Relaxed structures from a DFT study of an adlayer of atomic F on Co/Si-terminated CoSi2(110)

They can include metastable forms and reference structures, such as a clean host or a free molecule. Learned potentials proposed many of the starting structures, and made any amorphous part.

A slab (Co30F9Si60), relaxed in rev-vdW-DF2 with the first 54 atoms held:
99
Lattice="11.3475 0 0 -3.7825 10.6985 0 0 0 22.5" pbc="T T F"
Co 0 0 6
Si 6.935 0.446 6
Si 9.456 1.337 6
Co 5.043 1.783 6
Si 0.63 2.229 6
Si 3.152 3.12 6
Co -1.261 3.566 6
Si 5.674 4.012 6
Si 8.195 4.904 6
Co 3.783 5.349 6
Si -0.63 5.795 6
Si 1.891 6.687 6
Co -2.522 7.132 6
Si 4.413 7.578 6
Si 6.935 8.47 6
Co 2.522 8.915 6
Si -1.891 9.361 6
Si 0.63 10.253 6
Si 1.261 0.446 7.891
Co 8.195 0.892 7.891
Si 3.783 1.337 7.891
Si 6.304 2.229 7.891
Co 1.891 2.675 7.891
Si 8.826 3.12 7.891
Si 0 4.012 7.891
Co 6.935 4.458 7.891
Si 2.522 4.904 7.891
Si 5.043 5.795 7.891
Co 0.63 6.241 7.891
Si 7.565 6.687 7.891
Si -1.261 7.578 7.891
Co 5.674 8.024 7.891
Si 1.261 8.47 7.891
Si 3.782 9.361 7.891
Co -0.63 9.807 7.891
Si 6.304 10.253 7.891
Co 0 0 9.783
Si 6.935 0.446 9.783
Si 9.456 1.337 9.783
Co 5.043 1.783 9.783
Si 0.63 2.229 9.783
Si 3.152 3.12 9.783
Co -1.261 3.566 9.783
Si 5.674 4.012 9.783
Si 8.195 4.904 9.783
Co 3.783 5.349 9.783
Si -0.63 5.795 9.783
Si 1.891 6.687 9.783
Co -2.522 7.132 9.783
Si 4.413 7.578 9.783
Si 6.935 8.47 9.783
Co 2.522 8.915 9.783
Si -1.891 9.361 9.783
Si 0.63 10.253 9.783
Si 1.33 0.451 11.569
Si 6.308 2.215 11.635
Si 8.772 3.121 11.571
Si 2.5 4.876 11.627
Si -1.233 7.605 11.631
Si 1.252 8.441 11.649
Si 3.803 9.394 11.611
Si 3.799 1.368 11.666
Co 1.867 2.66 11.738
Si -0.01 3.995 11.693
Co 6.904 4.456 11.71
Si 5.024 5.821 11.669
Si 7.552 6.671 11.651
Co -0.588 9.828 11.716
Si 6.31 10.254 11.687
Co 8.209 0.915 11.817
Co 0.614 6.216 11.767
Co 5.672 8.024 11.775
Co 0.193 0.018 13.363
Si 3.258 3.156 13.424
Co 9.924 3.466 13.382
Co -2.479 7.106 13.43
Co 2.553 8.982 13.423
Co 5.061 1.877 13.474
Si 5.6 4.074 13.511
Si 8.276 4.971 13.451
Co 3.699 5.334 13.461
Si 1.941 6.753 13.491
Si 4.308 7.605 13.493
Si 7.061 8.511 13.519
Si -1.918 9.245 13.48
Si 0.697 10.349 13.512
Si 6.899 0.389 13.56
Si 9.613 1.23 13.62
Si 0.544 2.257 13.59
Si -0.706 5.672 13.553
F 6.651 1.41 14.881
F 4.707 6.843 14.92
F 1.464 7.464 14.917
F 6.151 4.375 15.028
F 0.128 10.091 15.034
F 9.208 0.694 15.113
F 1.091 2.662 15.083
F -0.12 5.422 15.056
F 6.522 8.653 15.052

A slab (Co30F9Si60), relaxed in rev-vdW-DF2 with the first 54 atoms held:
99
Lattice="11.3475 0 0 -3.7825 10.6985 0 0 0 22.5" pbc="T T F"
Co 0 0 6
Si 6.935 0.446 6
Si 9.456 1.337 6
Co 5.043 1.783 6
Si 0.63 2.229 6
Si 3.152 3.12 6
Co -1.261 3.566 6
Si 5.674 4.012 6
Si 8.195 4.904 6
Co 3.783 5.349 6
Si -0.63 5.795 6
Si 1.891 6.687 6
Co -2.522 7.132 6
Si 4.413 7.578 6
Si 6.935 8.47 6
Co 2.522 8.915 6
Si -1.891 9.361 6
Si 0.63 10.253 6
Si 1.261 0.446 7.891
Co 8.195 0.892 7.891
Si 3.783 1.337 7.891
Si 6.304 2.229 7.891
Co 1.891 2.675 7.891
Si 8.826 3.12 7.891
Si 0 4.012 7.891
Co 6.935 4.458 7.891
Si 2.522 4.904 7.891
Si 5.043 5.795 7.891
Co 0.63 6.241 7.891
Si 7.565 6.687 7.891
Si -1.261 7.578 7.891
Co 5.674 8.024 7.891
Si 1.261 8.47 7.891
Si 3.782 9.361 7.891
Co -0.63 9.807 7.891
Si 6.304 10.253 7.891
Co 0 0 9.783
Si 6.935 0.446 9.783
Si 9.456 1.337 9.783
Co 5.043 1.783 9.783
Si 0.63 2.229 9.783
Si 3.152 3.12 9.783
Co -1.261 3.566 9.783
Si 5.674 4.012 9.783
Si 8.195 4.904 9.783
Co 3.783 5.349 9.783
Si -0.63 5.795 9.783
Si 1.891 6.687 9.783
Co -2.522 7.132 9.783
Si 4.413 7.578 9.783
Si 6.935 8.47 9.783
Co 2.522 8.915 9.783
Si -1.891 9.361 9.783
Si 0.63 10.253 9.783
Si 7.369 6.747 11.511
Si -1.153 7.698 11.492
Si 1.232 8.428 11.521
Si 6.149 10.201 11.51
Si 3.713 1.35 11.569
Si 0.075 3.989 11.557
Si 5.101 5.79 11.572
Si 1.269 0.359 11.699
Co 8.119 0.914 11.71
Si 6.295 2.33 11.667
Si 8.933 3.041 11.709
Si 2.538 4.997 11.723
Si 3.681 9.413 11.704
Co 0.503 6.199 11.828
Co -0.571 9.815 11.791
Co 7.157 4.516 11.884
Co 1.883 2.682 12.085
Co 5.58 8.043 12.105
Co 9.003 6.605 12.919
Co 7.415 10.148 13.278
Si 9.67 1.145 13.369
Co 4.744 2.116 13.37
Co -0.807 3.222 13.39
Co 3.929 5.85 13.417
Si 1.97 6.876 13.415
Co 2.122 9.137 13.366
Si 6.65 0.65 13.5
Si 5.63 4.153 13.494
Si -1.918 8.917 13.509
Si 0.51 10.682 13.64
Si 8.624 4.488 13.736
Si 7.28 7.883 13.744
Si 0.697 1.552 13.786
Si 3.131 3.663 13.781
Si -0.512 5.474 13.793
Si 4.085 8.114 13.858
F 5.54 5.195 14.801
F 7.299 1.014 14.954
F -1.213 8.906 14.982
F 1.414 1.298 15.212
F 7.998 4.066 15.17
F 2.487 3.853 15.253
F 0.055 5.863 15.268
F 6.972 7.433 15.258
F 4.491 8.618 15.333

A slab (Co30F9Si60), relaxed in rev-vdW-DF2 with the first 54 atoms held:
99
Lattice="11.3475 0 0 -3.7825 10.6985 0 0 0 22.5" pbc="T T F"
Co 0 0 6
Si 6.935 0.446 6
Si 9.456 1.337 6
Co 5.043 1.783 6
Si 0.63 2.229 6
Si 3.152 3.12 6
Co -1.261 3.566 6
Si 5.674 4.012 6
Si 8.195 4.904 6
Co 3.783 5.349 6
Si -0.63 5.795 6
Si 1.891 6.687 6
Co -2.522 7.132 6
Si 4.413 7.578 6
Si 6.935 8.47 6
Co 2.522 8.915 6
Si -1.891 9.361 6
Si 0.63 10.253 6
Si 1.261 0.446 7.891
Co 8.195 0.892 7.891
Si 3.783 1.337 7.891
Si 6.304 2.229 7.891
Co 1.891 2.675 7.891
Si 8.826 3.12 7.891
Si 0 4.012 7.891
Co 6.935 4.458 7.891
Si 2.522 4.904 7.891
Si 5.043 5.795 7.891
Co 0.63 6.241 7.891
Si 7.565 6.687 7.891
Si -1.261 7.578 7.891
Co 5.674 8.024 7.891
Si 1.261 8.47 7.891
Si 3.782 9.361 7.891
Co -0.63 9.807 7.891
Si 6.304 10.253 7.891
Co 0 0 9.783
Si 6.935 0.446 9.783
Si 9.456 1.337 9.783
Co 5.043 1.783 9.783
Si 0.63 2.229 9.783
Si 3.152 3.12 9.783
Co -1.261 3.566 9.783
Si 5.674 4.012 9.783
Si 8.195 4.904 9.783
Co 3.783 5.349 9.783
Si -0.63 5.795 9.783
Si 1.891 6.687 9.783
Co -2.522 7.132 9.783
Si 4.413 7.578 9.783
Si 6.935 8.47 9.783
Co 2.522 8.915 9.783
Si -1.891 9.361 9.783
Si 0.63 10.253 9.783
Si 3.698 1.355 11.537
Si 2.417 4.917 11.492
Si 3.837 9.414 11.528
Si 6.354 2.193 11.617
Si -0.01 4.019 11.611
Si 7.465 6.681 11.613
Si 6.279 10.186 11.609
Si 1.31 0.433 11.669
Si 8.856 3.152 11.694
Co 6.895 4.387 11.745
Si 5.039 5.677 11.661
Co 0.573 6.255 11.742
Si -1.266 7.663 11.699
Si 1.381 8.394 11.703
Co 8.245 0.908 11.779
Co 1.927 2.739 11.85
Co 5.509 7.926 11.903
Co -0.419 9.856 11.98
Co 5.059 1.275 13.24
Co 3.658 4.867 13.29
Co 11.226 0.104 13.384
Si 8.293 5.025 13.379
Si 2.127 6.543 13.364
Co 8.661 7.229 13.421
Co 3.021 8.562 13.381
Si 7.019 0.244 13.524
Si 0.523 2.226 13.507
Co -1.204 3.802 13.468
Si 6.936 8.647 13.53
Si 9.479 1.523 13.612
Si 5.609 3.581 13.579
Si -0.746 6.039 13.591
Si -2.021 9.446 13.576
Si 3.348 2.671 13.684
Si 1.053 9.757 13.747
Si 4.526 6.896 13.775
F 3.9 10.048 14.78
F 0.423 3.216 14.864
F 6.362 3.73 15.02
F 8.781 1.75 15.08
F 2.886 2.071 15.123
F -0.173 6.409 15.077
F -1.771 9.89 15.118
F 5.254 6.869 15.225
F 0.747 9.306 15.264

A slab (Co30F9Si60), relaxed in rev-vdW-DF2 with the first 54 atoms held:
99
Lattice="11.3475 0 0 -3.7825 10.6985 0 0 0 22.5" pbc="T T F"
Co 0 0 6
Si 6.935 0.446 6
Si 9.456 1.337 6
Co 5.043 1.783 6
Si 0.63 2.229 6
Si 3.152 3.12 6
Co -1.261 3.566 6
Si 5.674 4.012 6
Si 8.195 4.904 6
Co 3.783 5.349 6
Si -0.63 5.795 6
Si 1.891 6.687 6
Co -2.522 7.132 6
Si 4.413 7.578 6
Si 6.935 8.47 6
Co 2.522 8.915 6
Si -1.891 9.361 6
Si 0.63 10.253 6
Si 1.261 0.446 7.891
Co 8.195 0.892 7.891
Si 3.783 1.337 7.891
Si 6.304 2.229 7.891
Co 1.891 2.675 7.891
Si 8.826 3.12 7.891
Si 0 4.012 7.891
Co 6.935 4.458 7.891
Si 2.522 4.904 7.891
Si 5.043 5.795 7.891
Co 0.63 6.241 7.891
Si 7.565 6.687 7.891
Si -1.261 7.578 7.891
Co 5.674 8.024 7.891
Si 1.261 8.47 7.891
Si 3.782 9.361 7.891
Co -0.63 9.807 7.891
Si 6.304 10.253 7.891
Co 0 0 9.783
Si 6.935 0.446 9.783
Si 9.456 1.337 9.783
Co 5.043 1.783 9.783
Si 0.63 2.229 9.783
Si 3.152 3.12 9.783
Co -1.261 3.566 9.783
Si 5.674 4.012 9.783
Si 8.195 4.904 9.783
Co 3.783 5.349 9.783
Si -0.63 5.795 9.783
Si 1.891 6.687 9.783
Co -2.522 7.132 9.783
Si 4.413 7.578 9.783
Si 6.935 8.47 9.783
Co 2.522 8.915 9.783
Si -1.891 9.361 9.783
Si 0.63 10.253 9.783
Si -1.115 7.715 11.437
Si 1.316 0.515 11.521
Si 8.74 3.088 11.52
Si 0.077 4.101 11.499
Si 7.381 6.666 11.476
Si 3.749 1.385 11.639
Si 2.479 4.965 11.647
Si 6.356 2.214 11.688
Si 5.027 5.76 11.689
Si 1.255 8.538 11.664
Si 3.821 9.405 11.686
Si 6.394 10.149 11.688
Co 1.785 2.701 11.797
Co 0.507 6.257 11.836
Co 5.678 8.015 11.754
Co 8.441 0.91 11.93
Co 7.056 4.49 11.861
Co -0.738 9.84 11.878
Co -2.249 6.49 12.825
Co -1.017 2.984 13.034
Co -3.282 10.21 13.258
Co 4.95 1.902 13.434
Si 6.875 0.541 13.513
Si 3.191 3.251 13.492
Si 5.573 4.082 13.502
Co 3.64 5.454 13.472
Si 1.901 6.843 13.53
Si 4.283 7.633 13.452
Si 7.274 8.021 13.508
Co 2.422 9.05 13.475
Si 0.679 10.409 13.536
Si -1.737 8.562 13.649
Si 9.945 0.796 13.749
Si 0.805 1.752 13.697
Si 8.566 4.357 13.654
Si -0.536 5.166 13.659
F 6.84 7.387 14.934
F 4.412 8.354 14.921
F 6.991 1.176 15.014
F 5.597 4.785 14.982
F 8.093 3.954 15.14
F 0.121 5.261 15.139
F -1.009 8.456 15.092
F 9.467 0.326 15.215
F 1.49 1.795 15.175

A slab (Co30F12Si60), relaxed in rev-vdW-DF2 with the first 54 atoms held:
102
Lattice="11.3475 0 0 -3.7825 10.6985 0 0 0 22.5" pbc="T T F"
Co 0 0 6
Si 6.935 0.446 6
Si 9.456 1.337 6
Co 5.043 1.783 6
Si 0.63 2.229 6
Si 3.152 3.12 6
Co -1.261 3.566 6
Si 5.674 4.012 6
Si 8.195 4.904 6
Co 3.783 5.349 6
Si -0.63 5.795 6
Si 1.891 6.687 6
Co -2.522 7.132 6
Si 4.413 7.578 6
Si 6.935 8.47 6
Co 2.522 8.915 6
Si -1.891 9.361 6
Si 0.63 10.253 6
Si 1.261 0.446 7.891
Co 8.195 0.892 7.891
Si 3.783 1.337 7.891
Si 6.304 2.229 7.891
Co 1.891 2.675 7.891
Si 8.826 3.12 7.891
Si 0 4.012 7.891
Co 6.935 4.458 7.891
Si 2.522 4.904 7.891
Si 5.043 5.795 7.891
Co 0.63 6.241 7.891
Si 7.565 6.687 7.891
Si -1.261 7.578 7.891
Co 5.674 8.024 7.891
Si 1.261 8.47 7.891
Si 3.782 9.361 7.891
Co -0.63 9.807 7.891
Si 6.304 10.253 7.891
Co 0 0 9.783
Si 6.935 0.446 9.783
Si 9.456 1.337 9.783
Co 5.043 1.783 9.783
Si 0.63 2.229 9.783
Si 3.152 3.12 9.783
Co -1.261 3.566 9.783
Si 5.674 4.012 9.783
Si 8.195 4.904 9.783
Co 3.783 5.349 9.783
Si -0.63 5.795 9.783
Si 1.891 6.687 9.783
Co -2.522 7.132 9.783
Si 4.413 7.578 9.783
Si 6.935 8.47 9.783
Co 2.522 8.915 9.783
Si -1.891 9.361 9.783
Si 0.63 10.253 9.783
Si 7.43 6.666 11.425
Si 0.044 4.002 11.535
Si 1.302 0.459 11.583
Si 6.397 2.288 11.572
Si 2.459 4.904 11.562
Si 1.234 8.441 11.634
Si 3.791 9.403 11.644
Si 3.796 1.315 11.687
Si 8.896 3.148 11.714
Si 5.008 5.756 11.687
Si -1.3 7.56 11.661
Si 6.348 10.228 11.699
Co 8.272 0.913 11.759
Co 0.54 6.213 11.761
Co 5.657 8.012 11.815
Co -0.677 9.764 11.819
Co 1.888 2.663 11.879
Co 7.004 4.509 11.91
Co 8.466 6.903 13.274
Co 5.235 1.84 13.371
Co -0.998 3.638 13.403
Co 3.577 5.299 13.363
Co 2.49 8.885 13.429
Co -3.594 10.683 13.419
Si 6.923 0.423 13.477
Si 9.694 1.415 13.465
Si 1.894 6.766 13.47
Si 4.269 7.459 13.5
Si -1.993 9.024 13.548
Si 0.724 10.331 13.503
Si 3.336 3.08 13.583
Si 5.562 4.081 13.6
Si -0.836 5.913 13.571
Si 6.952 8.582 13.555
Si 0.764 2.21 13.743
Si 8.385 4.664 13.702
F 1.203 1.042 14.875
F 0.474 3.401 14.902
F 3.539 10.253 14.852
F 4.06 0.02 15.022
F 9.195 1.331 15.016
F 5.682 4.714 15.096
F -0.279 6.294 15.059
F 4.68 7.329 15.065
F -1.473 8.879 15.074
F 6.527 9.015 15.068
F 3.11 2.74 15.166
F 8.156 4.109 15.207

A slab (Co30F12Si60), relaxed in rev-vdW-DF2 with the first 54 atoms held:
102
Lattice="11.3475 0 0 -3.7825 10.6985 0 0 0 22.5" pbc="T T F"
Co 0 0 6
Si 6.935 0.446 6
Si 9.456 1.337 6
Co 5.043 1.783 6
Si 0.63 2.229 6
Si 3.152 3.12 6
Co -1.261 3.566 6
Si 5.674 4.012 6
Si 8.195 4.904 6
Co 3.783 5.349 6
Si -0.63 5.795 6
Si 1.891 6.687 6
Co -2.522 7.132 6
Si 4.413 7.578 6
Si 6.935 8.47 6
Co 2.522 8.915 6
Si -1.891 9.361 6
Si 0.63 10.253 6
Si 1.261 0.446 7.891
Co 8.195 0.892 7.891
Si 3.783 1.337 7.891
Si 6.304 2.229 7.891
Co 1.891 2.675 7.891
Si 8.826 3.12 7.891
Si 0 4.012 7.891
Co 6.935 4.458 7.891
Si 2.522 4.904 7.891
Si 5.043 5.795 7.891
Co 0.63 6.241 7.891
Si 7.565 6.687 7.891
Si -1.261 7.578 7.891
Co 5.674 8.024 7.891
Si 1.261 8.47 7.891
Si 3.782 9.361 7.891
Co -0.63 9.807 7.891
Si 6.304 10.253 7.891
Co 0 0 9.783
Si 6.935 0.446 9.783
Si 9.456 1.337 9.783
Co 5.043 1.783 9.783
Si 0.63 2.229 9.783
Si 3.152 3.12 9.783
Co -1.261 3.566 9.783
Si 5.674 4.012 9.783
Si 8.195 4.904 9.783
Co 3.783 5.349 9.783
Si -0.63 5.795 9.783
Si 1.891 6.687 9.783
Co -2.522 7.132 9.783
Si 4.413 7.578 9.783
Si 6.935 8.47 9.783
Co 2.522 8.915 9.783
Si -1.891 9.361 9.783
Si 0.63 10.253 9.783
Si 8.67 3.155 11.481
Si 0.081 4.124 11.515
Si 2.44 4.79 11.514
Si 5.199 5.761 11.481
Si 1.379 0.432 11.557
Si 6.398 2.223 11.561
Si 7.47 6.693 11.561
Si 1.143 8.482 11.557
Si 3.769 1.452 11.71
Si -1.247 7.463 11.709
Si 3.72 9.502 11.683
Si 6.367 10.113 11.683
Co 1.804 2.661 11.8
Co 0.718 6.254 11.801
Co 8.407 0.932 11.88
Co 5.462 7.984 11.88
Co 6.934 4.458 12.099
Co -0.63 9.806 12.186
Co 10.239 2.973 12.937
Co 3.628 5.942 12.935
Co 5.107 2.397 13.289
Co 8.761 6.518 13.288
Co 2.099 9.379 13.299
Co -3.36 10.235 13.3
Si 6.825 0.723 13.54
Si 3.143 3.59 13.533
Si -0.622 5.326 13.533
Si 7.044 8.193 13.54
Si 0.741 1.812 13.607
Si 1.781 7.104 13.609
Si 9.864 0.841 13.7
Si 4.005 8.074 13.7
Si 4.353 0.289 13.829
Si 8.565 4.246 13.767
Si 5.303 4.671 13.767
Si -1.83 8.626 13.829
F 7.018 1.537 14.942
F 6.853 7.381 14.943
F 2.455 3.8 14.982
F 0.062 5.115 14.983
F 1.368 1.461 15.056
F 1.159 7.448 15.061
F 9.403 0.417 15.183
F 4.467 8.496 15.184
F 8.231 3.941 15.305
F 5.636 4.977 15.304
F 3.878 0.337 15.363
F -1.354 8.574 15.361

A slab (Co30F12Si60), relaxed in rev-vdW-DF2 with the first 54 atoms held:
102
Lattice="11.3475 0 0 -3.7825 10.6985 0 0 0 22.5" pbc="T T F"
Co 0 0 6
Si 6.935 0.446 6
Si 9.456 1.337 6
Co 5.043 1.783 6
Si 0.63 2.229 6
Si 3.152 3.12 6
Co -1.261 3.566 6
Si 5.674 4.012 6
Si 8.195 4.904 6
Co 3.783 5.349 6
Si -0.63 5.795 6
Si 1.891 6.687 6
Co -2.522 7.132 6
Si 4.413 7.578 6
Si 6.935 8.47 6
Co 2.522 8.915 6
Si -1.891 9.361 6
Si 0.63 10.253 6
Si 1.261 0.446 7.891
Co 8.195 0.892 7.891
Si 3.783 1.337 7.891
Si 6.304 2.229 7.891
Co 1.891 2.675 7.891
Si 8.826 3.12 7.891
Si 0 4.012 7.891
Co 6.935 4.458 7.891
Si 2.522 4.904 7.891
Si 5.043 5.795 7.891
Co 0.63 6.241 7.891
Si 7.565 6.687 7.891
Si -1.261 7.578 7.891
Co 5.674 8.024 7.891
Si 1.261 8.47 7.891
Si 3.782 9.361 7.891
Co -0.63 9.807 7.891
Si 6.304 10.253 7.891
Co 0 0 9.783
Si 6.935 0.446 9.783
Si 9.456 1.337 9.783
Co 5.043 1.783 9.783
Si 0.63 2.229 9.783
Si 3.152 3.12 9.783
Co -1.261 3.566 9.783
Si 5.674 4.012 9.783
Si 8.195 4.904 9.783
Co 3.783 5.349 9.783
Si -0.63 5.795 9.783
Si 1.891 6.687 9.783
Co -2.522 7.132 9.783
Si 4.413 7.578 9.783
Si 6.935 8.47 9.783
Co 2.522 8.915 9.783
Si -1.891 9.361 9.783
Si 0.63 10.253 9.783
Si 1.391 0.471 11.521
Si 6.475 2.254 11.53
Si 0.01 4.079 11.538
Si 2.409 4.793 11.496
Si 5.264 5.726 11.474
Si 7.512 6.68 11.564
Si 1.155 8.505 11.563
Si 6.31 10.125 11.65
Si 3.783 1.475 11.707
Si 8.948 3.032 11.709
Si -1.262 7.5 11.69
Si 3.7 9.426 11.677
Co 8.284 0.842 11.752
Co 1.811 2.692 11.839
Co 0.725 6.28 11.796
Co 5.461 7.948 11.879
Co 7.034 4.427 12.107
Co -0.625 9.829 12.168
Co 3.649 5.936 12.871
Co -3.378 10.247 13.218
Co 5.147 2.406 13.252
Co 8.754 6.604 13.348
Co 2.11 9.335 13.339
Co -0.857 3.241 13.351
Si 6.819 0.717 13.493
Si 9.804 1.03 13.518
Si 3.175 3.619 13.519
Si -0.622 5.587 13.513
Si 7.017 8.236 13.504
Si 0.793 1.73 13.618
Si 1.81 7.077 13.633
Si 5.338 4.662 13.73
Si 4.027 8.039 13.716
Si 4.386 0.301 13.802
Si 8.555 4.355 13.827
Si -1.819 8.709 13.828
F 7.07 1.557 14.875
F 0.032 4.864 14.857
F 6.991 7.326 14.876
F 9.395 0.415 14.965
F 2.527 3.777 14.992
F 1.389 1.403 15.082
F 1.189 7.216 15.125
F 4.538 8.407 15.199
F 3.925 0.383 15.339
F 5.635 5.033 15.262
F 8.222 4.038 15.365
F -1.327 8.68 15.358

A slab (Co30F16Si60), relaxed in rev-vdW-DF2 with the first 54 atoms held:
106
Lattice="11.3475 0 0 -3.7825 10.6985 0 0 0 22.5" pbc="T T F"
Co 0 0 6
Si 6.935 0.446 6
Si 9.456 1.337 6
Co 5.043 1.783 6
Si 0.63 2.229 6
Si 3.152 3.12 6
Co -1.261 3.566 6
Si 5.674 4.012 6
Si 8.195 4.904 6
Co 3.783 5.349 6
Si -0.63 5.795 6
Si 1.891 6.687 6
Co -2.522 7.132 6
Si 4.413 7.578 6
Si 6.935 8.47 6
Co 2.522 8.915 6
Si -1.891 9.361 6
Si 0.63 10.253 6
Si 1.261 0.446 7.891
Co 8.195 0.892 7.891
Si 3.783 1.337 7.891
Si 6.304 2.229 7.891
Co 1.891 2.675 7.891
Si 8.826 3.12 7.891
Si 0 4.012 7.891
Co 6.935 4.458 7.891
Si 2.522 4.904 7.891
Si 5.043 5.795 7.891
Co 0.63 6.241 7.891
Si 7.565 6.687 7.891
Si -1.261 7.578 7.891
Co 5.674 8.024 7.891
Si 1.261 8.47 7.891
Si 3.782 9.361 7.891
Co -0.63 9.807 7.891
Si 6.304 10.253 7.891
Co 0 0 9.783
Si 6.935 0.446 9.783
Si 9.456 1.337 9.783
Co 5.043 1.783 9.783
Si 0.63 2.229 9.783
Si 3.152 3.12 9.783
Co -1.261 3.566 9.783
Si 5.674 4.012 9.783
Si 8.195 4.904 9.783
Co 3.783 5.349 9.783
Si -0.63 5.795 9.783
Si 1.891 6.687 9.783
Co -2.522 7.132 9.783
Si 4.413 7.578 9.783
Si 6.935 8.47 9.783
Co 2.522 8.915 9.783
Si -1.891 9.361 9.783
Si 0.63 10.253 9.783
Si 1.314 0.461 11.501
Si 3.73 1.323 11.502
Si 8.73 3.089 11.496
Si 3.878 9.392 11.496
Si 6.238 2.201 11.685
Si -0.027 3.974 11.677
Si 2.51 4.894 11.65
Si 5.032 5.827 11.655
Si 7.576 6.655 11.655
Si -1.249 7.587 11.65
Si 1.288 8.508 11.677
Si 6.37 10.28 11.685
Co 6.905 4.435 11.831
Co 0.63 6.241 11.777
Co 5.703 8.047 11.831
Co 8.196 0.892 11.905
Co 1.891 2.662 11.924
Co -0.63 9.82 11.924
Co 0.301 0.065 13.344
Co 4.743 1.718 13.344
Co 9.836 3.374 13.332
Co 2.772 9.107 13.332
Co 3.745 5.396 13.435
Si -0.765 5.567 13.44
Si 2.026 6.914 13.44
Co -2.484 7.086 13.435
Si 5.469 3.879 13.476
Si 7.139 8.602 13.476
Si 6.737 0.687 13.612
Si 9.655 1.096 13.612
Si 0.42 2.316 13.595
Si 0.841 10.165 13.595
Si 8.09 4.916 13.661
Si 4.518 7.566 13.661
Si 3.013 3.237 13.765
Si -1.752 9.244 13.765
F 8.423 3.683 14.783
F 4.185 8.799 14.783
F 3.367 2.053 14.91
F 2.544 4.37 14.899
F 7.636 5.977 14.861
F 4.972 6.504 14.861
F -1.282 8.111 14.899
F -2.106 10.428 14.911
F -0.305 5.384 14.985
F 1.566 7.097 14.985
F 9.435 0.607 15.136
F 6.956 1.177 15.135
F 5.861 3.908 15.059
F 6.747 8.573 15.058
F 0.7 2.566 15.178
F 0.561 9.915 15.178

A slab (Co30F16Si60), relaxed in rev-vdW-DF2 with the first 54 atoms held:
106
Lattice="11.3475 0 0 -3.7825 10.6985 0 0 0 22.5" pbc="T T F"
Co 0 0 6
Si 6.935 0.446 6
Si 9.456 1.337 6
Co 5.043 1.783 6
Si 0.63 2.229 6
Si 3.152 3.12 6
Co -1.261 3.566 6
Si 5.674 4.012 6
Si 8.195 4.904 6
Co 3.783 5.349 6
Si -0.63 5.795 6
Si 1.891 6.687 6
Co -2.522 7.132 6
Si 4.413 7.578 6
Si 6.935 8.47 6
Co 2.522 8.915 6
Si -1.891 9.361 6
Si 0.63 10.253 6
Si 1.261 0.446 7.891
Co 8.195 0.892 7.891
Si 3.783 1.337 7.891
Si 6.304 2.229 7.891
Co 1.891 2.675 7.891
Si 8.826 3.12 7.891
Si 0 4.012 7.891
Co 6.935 4.458 7.891
Si 2.522 4.904 7.891
Si 5.043 5.795 7.891
Co 0.63 6.241 7.891
Si 7.565 6.687 7.891
Si -1.261 7.578 7.891
Co 5.674 8.024 7.891
Si 1.261 8.47 7.891
Si 3.782 9.361 7.891
Co -0.63 9.807 7.891
Si 6.304 10.253 7.891
Co 0 0 9.783
Si 6.935 0.446 9.783
Si 9.456 1.337 9.783
Co 5.043 1.783 9.783
Si 0.63 2.229 9.783
Si 3.152 3.12 9.783
Co -1.261 3.566 9.783
Si 5.674 4.012 9.783
Si 8.195 4.904 9.783
Co 3.783 5.349 9.783
Si -0.63 5.795 9.783
Si 1.891 6.687 9.783
Co -2.522 7.132 9.783
Si 4.413 7.578 9.783
Si 6.935 8.47 9.783
Co 2.522 8.915 9.783
Si -1.891 9.361 9.783
Si 0.63 10.253 9.783
Si 1.32 0.528 11.537
Si 3.728 1.267 11.496
Si 2.426 4.901 11.489
Si 3.876 9.343 11.501
Si 6.238 10.254 11.541
Si 8.773 3.068 11.581
Si 7.54 6.648 11.628
Si 6.216 2.174 11.709
Si 0.028 3.981 11.683
Si 5.018 5.755 11.699
Si -1.259 7.653 11.668
Co 6.904 4.4 11.781
Co 0.638 6.296 11.775
Si 1.267 8.542 11.768
Co 8.138 0.858 11.956
Co 5.744 8.046 12.13
Co 2.13 2.771 12.268
Co -0.752 9.858 12.259
Co 7.675 10.338 13.236
Si 0.416 1.887 13.336
Co 10.049 3.365 13.347
Co 3.529 4.965 13.318
Co 4.578 1.752 13.377
Si -0.868 5.702 13.378
Co 8.771 7.231 13.361
Co 2.951 8.999 13.396
Si 5.501 3.856 13.456
Si 2.003 6.837 13.511
Si 6.653 0.695 13.648
Si 8.126 4.959 13.581
Si 9.636 1.043 13.721
Si 4.383 7.067 13.668
Si 0.888 10.078 13.765
Si 6.353 8.968 14.337
Si -1.919 9.737 14.411
Si 2.495 3.021 14.554
F 8.501 3.744 14.698
F 7.491 5.971 14.736
F -0.429 5.416 14.926
F 4.843 9.457 14.889
F 5.885 3.925 15.03
F -1.695 8.213 15.032
F 1.533 6.943 15.053
F 6.896 1.109 15.187
F 3.626 2.038 15.247
F 4.715 6.847 15.24
F 9.43 1.166 15.321
F 2.929 4.438 15.288
F 0.791 9.675 15.334
F 1.206 2.693 15.505
F 6.888 8.313 15.695
F -1.638 10.608 15.722
